Relaxed structures: amorphous SiO2/HfO2 with an oxide layer of 50% Al and 50% Sr

Each slab has the added oxide between SiO2 below and HfO2 above. Learned potentials melted, quenched and relaxed it. DFT then relaxed only its middle, for up to 12 steps.

A slab (Al4Hf24O106Si24Sr4), relaxed in r2SCAN:
162
Lattice="10.5 0 0 0 10.5 0 0 0 29" pbc="T T F"
O 10.41 6.859 5.342
O 7.79 6.24 5.351
O 4.939 6.402 5.403
O 6.233 4.165 5.576
O 9.533 4.225 5.682
O 2.525 7.428 5.726
O 0.733 9.463 5.713
O 2.498 0.951 5.891
Si 6.339 5.727 5.907
Si 9.263 5.832 5.934
O 10.414 1.648 5.998
O 7.831 2.153 5.973
O 5.089 1.95 6.135
Si 0.988 7.881 6.062
Si 1.001 0.464 6.339
Si 6.422 2.822 6.444
Si 9.294 2.764 6.407
Si 3.802 6.824 6.518
Si 3.625 1.691 6.803
O 2.949 3.075 7.29
O 6.349 5.993 7.513
O 4.55 7.909 7.483
O 3.467 5.588 7.552
O 9.305 6.053 7.558
O 0.857 7.606 7.664
O 0.977 0.293 7.945
O 1.061 4.887 7.901
O 3.947 0.714 8.036
O 9.174 3.035 8.031
O 6.599 3.22 8.031
O 7.126 8.416 7.988
Si 2.572 4.368 8.164
Si 5.906 7.375 8.218
Si 0.24 6.236 8.294
O 9.079 9.995 8.677
O 6.504 0.295 8.781
Si 7.905 3.385 9.008
Si 7.565 9.588 9.007
Si 0.029 10.426 9.245
Si 4.94 0.453 9.257
O 2.945 4.137 9.721
O 8.254 4.755 9.775
O 5.886 7.145 9.826
O 0.366 6.302 9.881
O 0.515 9.065 10.002
O 4.298 9.67 10.032
O 7.635 2.353 10.235
O 4.825 1.685 10.295
O 10.406 1.076 10.431
O 7.485 9.11 10.547
Si 6.843 7.71 11.048
Si 3.294 4.379 11.286
Si 8.448 5.17 11.332
Si 0.663 6.014 11.424
O 8.076 6.709 11.372
Si 3.582 9.477 11.486
Si 0.678 8.999 11.613
O 4.571 5.253 11.679
Si 7.478 2.509 11.826
O 3.494 7.932 11.795
O 2.028 9.892 11.818
Si 4.594 1.714 11.902
O 9.952 5.073 11.934
O 1.981 5.187 11.885
Si 10.114 1.022 12.091
O 3.513 2.942 12.089
O 7.633 4.091 12.25
O 0.673 7.462 12.161
O 4.237 0.207 12.392
O 6.038 7.813 12.39
O 10.073 9.889 12.386
O 8.595 1.571 12.482
O 6.043 2.169 12.495
Al 4.611 6.841 12.506
O 0.542 1.8 13.104
O 4.357 6.41 14.123
Sr 5.084 3.918 14.309
Sr 2.14 0.349 14.366
O 4.279 1.826 14.712
Sr 1.606 6.109 14.795
O 2.091 8.377 14.972
Sr 9.677 2.53 15.253
Al 4.761 6.349 15.793
O 10.447 4.725 15.93
O 0.189 0.529 15.995
O 6.325 5.592 16.029
Al 4.866 1.026 16.113
O 3.534 5.059 16.058
O 6.566 0.653 16.396
Al 2.928 8.613 16.42
O 3.593 10.264 16.373
O 4.205 7.488 17
O 4.431 1.797 17.683
O 8.5 3.763 17.707
O 1.502 6.437 17.67
Hf 10.456 10.265 17.733
Hf 10.387 5.107 17.837
O 8.753 6.358 17.819
O 1.819 9.057 17.803
O 8.685 9.089 17.761
O 1.682 3.868 17.919
Hf 7.024 5.226 17.855
Hf 3.199 5.219 18.03
O 5.13 4.419 18.131
Hf 7.14 10.454 18.145
O 5.204 9.683 18.346
O 9.036 1.067 18.402
Hf 3.314 0.153 18.479
O 1.373 1.009 18.552
O 6.64 6.795 19.088
O 6.72 1.543 19.347
Hf 8.698 7.774 19.348
Hf 8.472 2.697 19.43
Hf 5.077 2.794 19.377
Hf 1.557 7.717 19.426
Hf 5.081 8.015 19.432
Hf 1.747 2.692 19.515
O 3.439 6.73 19.453
O 10.41 6.566 19.666
O 10.342 3.648 19.77
O 10.424 9.139 19.773
O 3.473 1.527 19.934
O 3.327 4.033 19.882
O 6.944 4.033 19.869
O 7.059 9.159 19.919
O 3.282 9.212 19.951
O 1.639 2.792 21.547
O 5.137 2.791 21.547
O 8.638 2.792 21.548
O 1.636 8.042 21.548
O 5.138 8.042 21.55
O 8.638 8.042 21.55
O 1.639 0.067 21.743
O 5.141 0.066 21.742
O 8.638 0.066 21.747
O 1.642 5.317 21.74
O 5.138 5.316 21.743
O 8.639 5.315 21.746
Hf 3.389 4.202 22.032
Hf 6.887 4.203 22.032
Hf 10.39 4.203 22.031
Hf 3.389 9.454 22.032
Hf 6.888 9.453 22.036
Hf 10.389 9.452 22.034
Hf 1.64 1.539 23.13
Hf 5.139 1.538 23.13
Hf 8.639 1.538 23.132
Hf 1.64 6.787 23.13
Hf 5.138 6.787 23.132
Hf 8.64 6.787 23.132
O 3.389 2.831 23.503
O 6.885 2.83 23.502
O 10.389 2.829 23.501
O 3.385 8.081 23.502
O 6.888 8.08 23.508
O 10.389 8.077 23.505
O 3.39 0.391 23.556
O 6.888 0.39 23.561
O 10.389 0.39 23.557
O 3.39 5.64 23.559
O 6.887 5.641 23.556
O 10.392 5.638 23.556

A slab (Al4Hf24O106Si24Sr4), relaxed in r2SCAN:
162
Lattice="10.5 0 0 0 10.5 0 0 0 29" pbc="T T F"
O 8.519 3.264 5.423
O 7.074 5.351 5.352
O 4.987 6.878 5.512
O 9.658 9.838 5.543
O 0.181 1.954 5.691
O 0.359 4.674 5.704
O 10.15 7.222 5.715
O 5.812 2.971 5.79
O 3.707 4.437 5.827
O 2.232 6.563 5.782
O 7.643 7.976 5.793
Si 7.146 3.866 6.021
Si 6.57 6.749 6.002
Si 9.993 3.36 6.114
Si 3.713 6.039 6.175
Si 9.18 8.419 6.219
Si 0.029 0.477 6.343
Si 0.732 6.16 6.283
O 3.584 1.677 6.435
Si 4.358 3.107 6.524
O 1.559 10.446 6.551
Si 2.772 0.63 7.394
O 7.267 3.893 7.645
O 6.54 6.491 7.591
O 9.819 3.483 7.726
O 9.779 0.637 7.787
O 3.912 6.239 7.779
O 9.44 8.628 7.838
O 0.684 6.24 7.913
O 3.672 9.899 7.995
O 4.418 3.445 8.094
O 2.139 1.494 8.622
Si 8.556 4.02 8.6
Si 5.299 6.483 8.603
O 8.817 5.601 8.923
Si 9.726 9.904 8.864
Si 10.375 5.951 9.241
O 5.281 8.002 9.167
Si 4.035 9.035 9.375
Si 4.864 3.802 9.577
O 5.449 5.311 9.684
O 0.668 10.052 9.662
O 8.493 3.145 9.943
Si 1.338 1.029 9.959
O 2.814 8.308 10.013
O 8.608 9.965 9.97
O 0.748 4.803 10.065
O 5.932 2.792 10.345
O 4.703 10.088 10.535
O 0.258 2.044 10.576
O 10.188 6.787 10.684
O 3.766 3.579 10.799
O 2.406 0.786 11.144
Si 9.444 2.763 11.194
Si 0.171 5.357 11.505
Si 3.798 0.237 11.733
Si 4.996 2.929 11.71
Sr 1.359 8.383 11.719
Sr 7.203 10.325 11.67
O 9.735 4.156 12.011
O 4.765 1.435 12.314
O 8.704 1.814 12.275
O 0.918 5.998 12.746
O 5.545 3.812 12.895
O 3.453 9.847 13
O 3.261 5.337 13.319
Al 4.926 5.231 13.715
O 0.943 9.63 13.692
O 5.6 6.834 13.8
O 8.95 10.321 13.806
Si 8.832 1.495 13.963
Si 1.879 5.586 14.043
Al 2.402 10.393 14.362
O 7.404 1.756 14.573
O 10.147 2.149 14.587
Si 10.095 9.431 14.597
O 2.487 1.569 14.82
O 1.8 7.028 14.843
O 9.583 7.911 14.778
O 1.369 4.353 14.907
Sr 5.295 2.295 15.228
Al 1.166 2.635 15.348
O 5.119 4.784 15.416
Hf 5.764 6.908 15.725
O 3.078 9.38 15.671
O 7.548 5.885 15.915
Si 2.527 7.853 16.014
O 0.069 10.079 15.975
Al 8.647 7.3 16.122
O 7.129 8.442 16.067
O 3.833 7.064 16.458
O 1.224 2.917 17.16
O 5.001 0.861 17.409
Sr 3.754 4.652 17.427
O 1.685 8.243 17.369
O 9.271 5.958 17.565
O 9.046 8.391 17.564
Hf 7.323 4.841 17.733
O 1.88 0.402 17.829
O 8.879 0.416 17.808
O 1.676 5.659 17.778
O 5.744 6.156 17.794
Hf 7.298 9.546 17.814
O 5.391 8.87 17.886
Hf 0.163 9.76 17.936
Hf 3.636 9.889 17.889
O 6.015 3.345 17.99
O 8.759 3.376 18.008
Hf 0.136 4.436 18.082
Hf 5.247 1.898 19.136
O 3.521 2.984 19.138
Hf 8.991 1.796 19.241
Hf 1.876 1.908 19.183
Hf 1.899 7.027 19.216
Hf 9.041 7.139 19.292
Hf 5.244 7.355 19.296
O 3.45 8.401 19.303
O 7.281 8.306 19.401
O 0.237 8.309 19.457
O 7.095 0.837 19.58
O 0.251 3.066 19.573
O 7.486 5.623 19.629
O 0.12 0.54 19.668
O 3.708 0.495 19.675
O 3.708 5.936 19.694
O 0.128 5.742 19.762
O 5.435 1.701 21.35
O 5.434 6.952 21.347
O 8.935 6.953 21.347
O 1.93 1.705 21.35
O 8.932 1.704 21.353
O 1.929 6.955 21.352
O 1.933 4.426 21.546
O 5.433 4.424 21.54
O 8.934 4.425 21.549
O 1.932 9.677 21.549
O 5.434 9.674 21.543
O 8.932 9.676 21.544
Hf 0.181 0.291 21.835
Hf 3.683 0.289 21.832
Hf 7.183 0.291 21.834
Hf 0.183 5.541 21.835
Hf 3.683 5.54 21.831
Hf 7.184 5.539 21.83
Hf 1.933 2.953 22.936
Hf 5.433 2.954 22.933
Hf 8.932 2.953 22.939
Hf 1.932 8.204 22.937
Hf 5.433 8.202 22.933
Hf 8.932 8.203 22.933
O 0.182 1.659 23.31
O 3.682 1.657 23.304
O 7.183 1.659 23.309
O 0.18 6.908 23.31
O 3.685 6.906 23.305
O 7.184 6.908 23.303
O 0.183 4.101 23.363
O 3.684 4.099 23.358
O 7.179 4.101 23.36
O 3.684 9.348 23.359
O 7.181 9.35 23.36
O 0.18 9.351 23.361

A slab (Al4Hf24O106Si24Sr4), relaxed in r2SCAN:
162
Lattice="10.5 0 0 0 10.5 0 0 0 29" pbc="T T F"
O 1.726 0.815 5.319
O 8.563 4.352 5.373
O 9.904 9.843 5.441
O 4.494 1.259 5.518
O 8.873 7.211 5.453
O 7.326 1.817 5.643
O 9.898 2.016 5.678
O 2.766 3.223 5.701
O 5.592 3.574 5.925
Si 0.227 0.651 5.982
Si 2.967 1.622 6.012
Si 8.208 5.837 6.029
O 6.58 5.995 5.982
Si 8.563 2.838 6.059
Si 5.797 2.002 6.186
O 1.761 5.754 6.205
Si 9.53 8.482 6.268
Si 2.728 4.519 6.654
Si 5.654 4.928 6.79
O 0.451 7.987 6.822
O 4.114 5.325 6.916
Si 1.43 6.865 7.356
O 8.553 8.902 7.481
O 0.432 0.506 7.597
O 2.876 1.287 7.606
O 8.64 5.703 7.6
O 8.455 3.114 7.673
O 5.712 1.647 7.757
O 2.737 7.598 7.987
O 2.188 3.916 8.069
O 6.353 4.644 8.236
Si 7.969 4.474 8.447
Si 1.719 0.686 8.581
O 0.811 6.047 8.608
O 6.681 10.021 8.899
Si 8.082 9.222 8.979
Si 6.079 0.99 9.146
O 1.901 9.717 9.171
Si 1.734 4.89 9.368
Si 2.765 8.382 9.396
O 9.147 10.277 9.701
O 1.442 1.638 9.846
O 7.03 2.053 9.833
O 4.2 8.938 9.92
O 8.396 4.23 9.985
O 7.971 7.992 10.013
O 3.121 5.289 10.13
O 4.839 0.938 10.203
O 0.806 4.302 10.624
O 2.165 7.479 10.569
Si 7.874 2.923 10.877
Si 4.263 10.146 11.019
Si 9.303 0.261 11.245
Si 1.602 1.151 11.389
O 8.978 1.849 11.409
O 2.822 0.147 11.568
Si 3.006 6.5 11.622
Si 8.384 8.011 11.614
Sr 4.699 3.848 11.682
O 4.695 6.401 11.735
O 0.325 0.253 11.848
O 9.702 7.266 12.025
O 7.027 3.533 12.055
O 8.443 9.638 12.089
O 1.971 2.526 12.185
Si 1.323 4.05 12.165
O 7.116 7.244 12.342
O 4.955 9.717 12.373
O 2.506 5.12 12.48
O 2.786 7.587 12.877
Si 5.697 6.757 12.987
Sr 8.589 5.262 13.169
O 0.303 4.134 13.411
Al 3.879 8.809 13.5
O 5.894 5.356 13.777
Sr 0.593 8.262 14.023
O 5.249 7.865 14.053
O 2.889 9.595 14.624
O 8.91 7.309 14.767
Al 0.683 3.467 15.076
O 10.082 2.124 15.212
O 2.426 3.11 15.265
Sr 7.18 8.833 15.282
O 8.044 4.911 15.486
Al 6.325 5.2 15.51
O 0.823 0.036 16.104
Al 2.5 10.167 16.174
Si 10.096 1.044 16.395
O 5.513 3.852 16.382
O 0.251 4.6 16.402
Hf 9.227 6.312 16.448
O 5.983 6.684 16.389
O 0.52 7.409 16.375
O 8.714 0.128 16.555
Hf 3.765 2.712 16.622
O 3.843 0.717 16.772
O 8.195 7.887 17.368
O 2.678 9.067 17.57
O 10.23 1.794 17.84
O 2.299 2.908 17.974
O 6.271 9.389 17.957
O 7.764 5.434 18.074
O 2.378 5.954 18.14
Hf 1.099 7.873 18.206
Hf 0.988 4.497 18.263
Hf 6.351 7.203 18.267
Hf 8.445 9.71 18.337
Hf 6.257 3.98 18.456
Hf 4.358 9.717 18.526
O 4.767 2.695 18.602
O 10.244 6.231 18.624
O 10.263 9.22 18.727
O 5.163 5.466 18.9
O 4.549 7.839 19.214
O 9.997 3.853 19.574
O 8.355 0.701 19.722
Hf 10.003 1.821 19.797
Hf 3.118 2.236 19.791
Hf 3.407 6.167 19.835
O 4.038 0.486 19.893
Hf 8.731 5.628 19.881
O 1.427 1.137 20.04
O 7.537 7.332 19.992
O 1.967 7.528 20.13
O 7.297 4.114 20.168
O 2.353 4.231 20.158
O 0.237 2.378 21.765
O 5.486 2.378 21.771
O 0.235 5.88 21.766
O 5.484 5.881 21.771
O 0.234 9.378 21.766
O 5.483 9.379 21.772
O 2.765 2.379 21.964
O 8.014 2.38 21.968
O 2.763 5.879 21.965
O 8.012 5.882 21.969
O 2.762 9.38 21.965
O 8.011 9.38 21.968
Hf 1.651 0.63 22.249
Hf 1.652 4.128 22.25
Hf 1.65 7.629 22.25
Hf 6.901 0.63 22.257
Hf 6.902 4.13 22.255
Hf 6.899 7.631 22.258
Hf 4.237 2.378 23.355
Hf 9.489 2.379 23.353
Hf 4.235 5.878 23.355
Hf 9.488 5.88 23.352
Hf 4.234 9.379 23.356
Hf 9.488 9.379 23.353
O 0.282 0.63 23.72
O 5.531 0.629 23.728
O 0.283 4.127 23.72
O 5.532 4.129 23.725
O 0.283 7.63 23.723
O 5.53 7.629 23.73
O 3.09 0.63 23.778
O 8.342 0.63 23.781
O 3.091 4.129 23.779
O 8.344 4.132 23.78
O 3.09 7.629 23.777
O 8.343 7.631 23.782

A slab (Al4Hf24O106Si24Sr4), relaxed in r2SCAN:
162
Lattice="10.5 0 0 0 10.5 0 0 0 28" pbc="T T F"
O 9.453 1.031 5.047
O 0.976 9.902 5.039
O 2.692 1.472 5.059
O 9.105 8.671 5.246
O 3.424 9.337 5.232
O 3.265 4.152 5.282
O 4.354 6.725 5.305
O 8.498 3.562 5.428
Si 9.963 10.041 5.558
O 0.69 3.065 5.677
O 5.934 4.643 5.717
Si 2.359 10.477 5.654
Si 9.647 2.476 5.842
Si 2.338 2.895 5.809
O 8.193 6.123 5.772
Si 4.397 5.188 5.92
Si 4.208 8.184 6.052
Si 7.524 4.675 6.157
O 5.645 8.907 6.33
Si 8.807 7.499 6.379
O 10.143 7.243 7.242
O 9.979 10.101 7.18
O 2.252 0.192 7.286
O 9.347 2.107 7.405
O 2.799 2.696 7.366
O 3.351 7.867 7.405
O 7.481 0.161 7.532
O 3.961 5.355 7.488
O 7.769 8.031 7.486
Si 6.704 9.219 7.515
O 7.533 4.379 7.743
Si 9.003 0.622 7.962
Si 2.952 1.328 8.231
Si 3.072 6.487 8.241
O 1.5 6.109 8.374
O 4.458 0.77 8.494
Si 10.493 6.515 8.636
O 5.928 9.122 8.922
O 9.531 5.307 9.007
Si 7.993 4.779 9.22
O 9.221 0.55 9.541
Si 5.029 10.252 9.62
O 2.37 1.637 9.744
O 7.092 6.091 9.701
O 3.636 6.745 9.751
O 10.447 7.508 9.91
O 7.944 3.658 10.306
O 3.87 9.361 10.399
O 1.168 4.002 10.508
O 5.877 0.552 10.712
Si 2.241 2.92 10.868
Si 4.034 7.794 10.887
Si 9.612 0.009 10.976
O 3.78 3.516 11.015
O 0.608 9.769 11.054
Si 6.645 6.267 11.229
Si 10.347 8.278 11.279
O 5.578 7.55 11.385
O 8.901 9.079 11.425
Sr 9.705 3.784 11.739
O 5.79 5.036 11.794
O 9.481 1.236 12.008
Si 4.859 3.781 12.171
O 7.902 6.514 12.216
O 3.031 7.727 12.167
Si 5.833 0.896 12.304
O 1.903 2.284 12.344
Sr 2.495 0.021 12.415
O 5.782 2.486 12.425
O 0.475 7.446 12.518
O 4.746 0.007 13.05
O 7.24 0.414 12.966
Si 8.643 1.076 13.447
Si 1.918 7.473 13.351
O 4.338 4.187 13.657
Sr 6.26 8.592 13.723
Al 8.519 6.235 13.851
O 8.514 2.541 14.053
O 9.821 5.036 14.114
O 1.921 8.836 14.246
O 2.187 6.239 14.322
O 9.405 10.491 14.294
Sr 1.788 3.757 14.373
O 7.307 5.125 14.567
Al 5.56 5.15 14.581
O 8.543 7.784 14.606
O 4.875 6.777 14.684
Hf 8.918 3.91 15.535
Hf 8.896 9.334 15.843
O 6.845 9.694 15.883
O 10.498 2.559 15.982
Al 1.771 8.951 16.005
Hf 3.467 6.307 16.082
O 4.943 4.751 16.184
O 0.417 9.959 16.354
O 2.292 4.651 16.546
O 3.509 8.518 16.579
O 1.414 7.404 16.936
O 7.429 4 17.051
O 9.887 4.938 17.114
O 2.398 0.889 17.175
O 8.823 0.399 17.293
Hf 5.428 9.343 17.269
Hf 0.278 1.299 17.419
O 6.164 7.551 17.424
O 9.228 7.893 17.355
O 5.499 0.888 17.821
Al 10.425 6.536 17.792
Hf 5.534 4.435 18.035
O 3.841 5.949 18.216
O 4.026 3.16 18.537
Hf 2.333 4.355 18.47
Hf 7.486 1.044 18.581
Hf 7.72 7.551 18.643
Hf 3.524 1.098 18.689
O 9.261 2.371 18.68
Hf 8.558 4.249 18.738
Hf 2.606 8.054 18.677
O 4.023 9.542 18.88
O 1.446 2.544 18.975
O 6.924 9.532 18.998
O 6.674 2.872 19.137
O 6.678 5.752 19.112
O 1.31 6.12 19.061
O 9.2 6.163 19.13
O 1.307 9.407 19.113
O 2.599 0.828 20.737
O 7.85 0.827 20.738
O 2.599 4.322 20.735
O 7.848 4.324 20.74
O 2.597 7.827 20.732
O 7.846 7.825 20.737
O 0.071 0.83 20.933
O 5.321 0.823 20.926
O 0.069 4.326 20.931
O 5.32 4.32 20.931
O 0.069 7.827 20.933
O 5.319 7.821 20.929
Hf 1.188 2.578 21.221
Hf 6.439 2.572 21.22
Hf 1.183 6.076 21.216
Hf 6.434 6.071 21.22
Hf 1.185 9.578 21.219
Hf 6.436 9.573 21.219
Hf 3.853 0.821 22.32
Hf 9.102 0.827 22.324
Hf 3.85 4.319 22.32
Hf 9.101 4.324 22.324
Hf 3.848 7.821 22.318
Hf 9.098 7.825 22.323
O 2.558 2.576 22.696
O 5 2.568 22.745
O 7.807 2.575 22.696
O 10.25 2.578 22.749
O 2.554 6.077 22.688
O 4.995 6.07 22.744
O 7.803 6.078 22.695
O 10.246 6.074 22.745
O 2.555 9.573 22.692
O 4.997 9.572 22.742
O 7.804 9.575 22.695
O 10.246 9.577 22.744

A slab (Al4Hf24O106Si24Sr4), relaxed in r2SCAN:
162
Lattice="10.5 0 0 0 10.5 0 0 0 29" pbc="T T F"
O 9.097 1.572 5.341
O 8.231 4.339 5.429
O 7.171 6.848 5.431
O 8.261 9.441 5.486
O 0.413 10.182 5.73
Si 9.341 0.075 5.992
Si 8.939 3.014 6.133
O 5.529 4.785 6.101
Si 7.1 5.345 6.111
Si 7.196 8.347 6.119
O 5.653 8.899 6.136
O 3.192 10.084 6.082
O 5.599 0.946 6.315
O 10.487 3.394 6.644
O 2.897 3.779 6.554
Si 4.717 10.113 6.702
Si 1.708 10.411 6.714
O 1.726 1.472 7.152
O 7.702 2.66 7.156
Si 1.526 3.075 7.218
Si 4.393 4.19 7.16
Si 6.295 1.896 7.453
O 9.164 0.213 7.61
O 7.702 8.119 7.648
O 7.541 5.536 7.671
O 5.116 2.912 7.856
O 1.435 9.415 7.97
O 4.487 10.1 8.311
O 4.138 5.215 8.393
O 6.744 0.899 8.645
Si 7.386 6.855 8.615
O 1.603 3.578 8.751
Si 8.28 0.438 8.93
O 5.848 6.997 9.114
O 3.539 7.685 9.255
Si 4.441 6.354 9.484
Si 4.172 9.153 9.579
Si 1.15 9.312 9.564
O 8.983 1.689 9.678
O 8.366 6.608 9.838
O 0.187 5.28 10.055
O 0.371 8.085 10.07
O 7.977 9.805 10.095
Si 1.223 4.028 10.262
O 2.78 9.716 10.299
O 0.689 0.101 10.545
O 5.392 9.221 10.569
Si 9.223 5.507 10.677
O 8.486 4.054 10.849
O 0.318 2.896 11.021
O 4.507 5.866 11.025
Si 9.214 2.54 11.052
Si 6.629 10.175 11.103
O 6.25 1.171 11.15
O 2.473 4.215 11.202
Sr 4.673 2.902 11.348
Si 1.992 0.062 11.592
Sr 9.511 8.876 11.919
O 2.685 1.345 12.106
O 9.273 6.298 12.088
O 8.923 1.873 12.45
O 7.102 9.397 12.501
Si 4.267 6.436 12.557
O 2.752 6.988 12.75
O 1.564 9.406 12.673
O 5.253 7.657 12.776
Sr 1.514 3.21 13.321
O 5.501 2.683 13.444
Si 5.829 8.968 13.537
O 4.849 10.229 13.481
O 4.676 5.236 13.576
Si 9.774 6.093 13.646
Si 1.83 8.042 13.579
O 0.354 7.357 13.707
O 10.231 4.618 13.945
Sr 7.892 3.121 14.233
Al 5.201 1.243 14.284
O 8.49 6.494 14.508
O 2.37 8.494 15.007
O 6.221 8.568 15.02
Si 4.758 5.175 15.233
O 6.61 1.261 15.415
O 1.303 2.124 15.467
O 4.09 1.222 15.704
O 3.416 5.939 15.671
O 8.588 9.28 15.842
O 4.877 3.759 16.013
O 6.05 5.906 15.967
Hf 7.713 7.541 15.997
Al 7.961 0.352 16.132
Al 2.452 1.054 16.093
O 9.166 1.603 16.118
Al 2.823 7.425 16.317
Hf 5.506 2.067 17.195
Hf 0.124 2.326 17.223
O 9.135 6.847 17.416
O 9.525 4.024 17.548
O 1.616 7.029 17.55
O 3.887 8.218 17.454
O 1.687 0.668 17.583
O 6.947 3.534 17.645
O 7.026 0.292 17.709
O 1.511 3.94 17.787
O 6.658 7.554 17.861
Hf 5.658 5.149 17.951
Hf 0.183 5.618 18.111
O 4.473 0.612 18.25
Hf 5.455 9.251 18.325
O 4.532 3.353 18.494
O 9.548 1.85 18.963
O 4.039 5.795 18.955
Hf 8.255 3.687 19.228
Hf 8.263 7.398 19.247
O 9.269 9.093 19.183
Hf 2.741 0.236 19.328
Hf 2.816 3.975 19.289
Hf 2.824 7.473 19.252
Hf 8.291 0.306 19.396
O 6.861 5.402 19.564
O 9.41 5.608 19.642
O 2.033 2.107 19.804
O 7.077 2.071 19.84
O 1.605 5.683 19.777
O 4.144 9.049 19.767
O 1.621 9.106 19.75
O 6.832 9.156 19.833
O 2.838 0.343 21.426
O 8.09 0.351 21.432
O 2.84 3.847 21.427
O 8.091 3.841 21.432
O 2.84 7.345 21.431
O 8.089 7.345 21.431
O 0.311 0.345 21.621
O 5.562 0.346 21.622
O 0.313 3.846 21.623
O 5.563 3.844 21.625
O 0.311 7.346 21.625
O 5.563 7.344 21.626
Hf 1.427 2.096 21.907
Hf 6.68 2.095 21.918
Hf 1.428 5.596 21.913
Hf 6.677 5.594 21.915
Hf 1.427 9.095 21.911
Hf 6.677 9.097 21.913
Hf 4.091 0.344 23.011
Hf 9.343 0.345 23.016
Hf 4.09 3.843 23.014
Hf 9.343 3.844 23.016
Hf 4.092 7.344 23.015
Hf 9.342 7.345 23.015
O 2.797 2.096 23.381
O 5.238 2.093 23.44
O 8.048 2.098 23.395
O 10.491 2.094 23.436
O 2.797 5.595 23.388
O 5.238 5.593 23.439
O 8.048 5.596 23.388
O 10.489 5.595 23.439
O 2.797 9.099 23.386
O 5.238 9.094 23.437
O 8.047 9.099 23.386
O 10.489 9.095 23.439

A slab (Al4Hf24O106Si24Sr4), relaxed in r2SCAN:
162
Lattice="10.5 0 0 0 10.5 0 0 0 29" pbc="T T F"
O 8.393 4.509 5.291
O 8.244 7.063 5.281
O 7.973 9.884 5.365
O 0.347 5.81 5.502
O 7.394 2.097 5.633
O 5.726 4.216 5.766
O 3.001 4.612 5.795
Si 9.213 5.822 5.817
O 9.852 1.128 5.969
Si 8.248 0.815 6.141
Si 7.237 3.66 6.069
Si 8.273 8.459 6.122
O 0.649 3.451 6.212
Si 1.443 4.853 6.305
O 4.195 2.248 6.402
Si 4.308 3.884 6.489
O 9.821 8.393 6.559
Si 0.405 1.994 6.849
O 1.873 1.411 7.1
O 9.158 5.789 7.444
O 1.326 9.439 7.369
Si 3.43 1.327 7.489
O 7.431 8.527 7.537
O 3.8 10.243 7.594
O 7.784 0.582 7.695
O 7.485 3.846 7.682
O 1.698 5.361 7.836
Si 0.031 8.687 7.962
O 4.382 4.26 8.093
O 10.147 2.132 8.245
O 3.086 7.684 8.156
Si 2.68 9.255 8.217
Si 8.338 4.94 8.54
Si 7.905 9.722 8.576
Si 1.965 6.646 8.775
O 0.535 7.417 8.832
O 9.495 9.501 8.906
O 3.798 1.893 8.961
Si 4.54 3.316 9.434
O 7.576 5.994 9.523
Si 10.165 2.827 9.642
O 9.273 4.149 9.619
O 2.424 9.625 9.803
O 6.998 9.867 9.87
O 5.864 2.844 10.181
O 1.176 2.903 10.218
O 2.359 6.217 10.261
O 3.561 3.912 10.576
O 9.667 1.817 10.872
Si 7.674 6.47 11.101
Si 3.209 5.32 11.329
Si 1.9 9.579 11.343
O 6.774 7.809 11.43
Si 0.722 2.017 11.537
O 9.192 6.927 11.496
Si 7.126 9.419 11.45
Sr 4.332 1.173 11.603
O 0.633 8.684 11.647
O 1.625 0.681 11.678
O 4.575 6.058 11.728
O 8.696 9.518 11.857
Sr 7.554 2.674 11.965
O 7.197 5.204 12.001
Si 9.681 8.286 12.277
O 3.17 9.193 12.29
O 6.286 10.48 12.3
O 2.436 5.005 12.687
O 0.623 2.915 12.785
Al 5.623 5.245 12.816
O 5.119 3.515 13.104
O 9.624 8.161 13.866
Si 2.988 8.698 13.894
O 2.004 7.463 13.999
O 4.124 1.334 14.12
O 8.704 3.3 14.194
Al 10.47 3.587 14.239
Al 2.012 5.767 14.168
O 5.915 5.713 14.45
Si 4.793 2.771 14.518
O 2.2 9.965 14.527
O 4.383 8.38 14.662
O 0.626 5.045 14.817
O 0.627 2.224 15.197
O 6.15 2.668 15.354
Hf 2.414 1.101 15.489
O 3.46 3.176 15.541
Hf 7.544 4.447 15.537
O 8.465 6.114 15.454
Sr 5.935 10.422 15.467
Hf 8.654 8.081 15.621
O 8.517 10.355 15.568
O 3.176 5.69 15.699
Hf 5.131 6.9 15.972
Hf 9.516 1.424 16.146
O 6.7 8.126 16.143
Si 3.074 4.353 16.643
O 0.868 0.456 16.759
O 8.876 3.366 16.794
O 5.971 5.097 16.848
O 3.718 0.523 16.888
O 9.586 7.837 17.346
O 1.648 4.306 17.438
Sr 1.4 6.931 17.525
O 3.964 7.51 17.62
O 6.296 0.467 17.91
O 3.948 4.189 18.017
O 9.382 1.169 18.175
O 7.799 5.378 18.5
Hf 0.923 0.904 18.639
Hf 5.968 4.34 18.735
Hf 4.428 0.685 18.766
Hf 9.178 3.904 18.806
O 2.661 1.792 18.99
O 7.524 2.848 19.069
Hf 8.663 7.202 19.066
Hf 7.699 0.694 19.202
Al 4.354 7.638 19.327
Hf 2.328 4.053 19.432
O 10.115 5.747 19.355
O 0.83 9.641 19.411
O 5.184 2.412 19.473
O 0.454 2.801 19.492
O 5.199 6.064 19.526
O 4.876 9.349 19.647
O 8.353 9.353 19.562
O 2.125 5.996 19.777
O 7.316 6.825 20.569
O 9.66 7.699 20.811
O 9.072 3.701 20.955
O 3.898 4.131 21.051
Hf 10.323 9.661 21.125
O 6.529 0.749 21.16
O 3.915 0.751 21.211
O 9.236 0.854 21.189
O 6.426 4.196 21.17
O 3.965 7.601 21.175
O 1.144 4.224 21.394
Hf 0.474 6.22 21.377
Hf 5.405 2.478 21.547
Hf 5.511 6.011 21.577
O 1.216 0.565 21.718
Hf 0.073 2.422 21.654
O 1.237 8.168 21.924
Hf 5.312 9.69 21.889
Hf 8.086 7.433 22.248
O 6.111 7.959 22.378
Hf 7.998 4.124 22.572
O 9.39 5.857 22.584
Hf 7.865 0.811 22.725
Hf 2.691 4.227 22.696
O 8.825 9.332 22.687
Hf 2.932 7.573 22.833
Hf 2.791 0.947 22.857
O 4.038 2.548 23.087
O 6.759 2.563 23.055
O 4.117 5.839 23.096
O 6.96 5.798 23.074
O 1.662 5.982 23.138
O 9.234 2.481 23.206
O 1.56 2.557 23.259
O 3.492 9.528 23.282
O 6.249 10.368 23.464
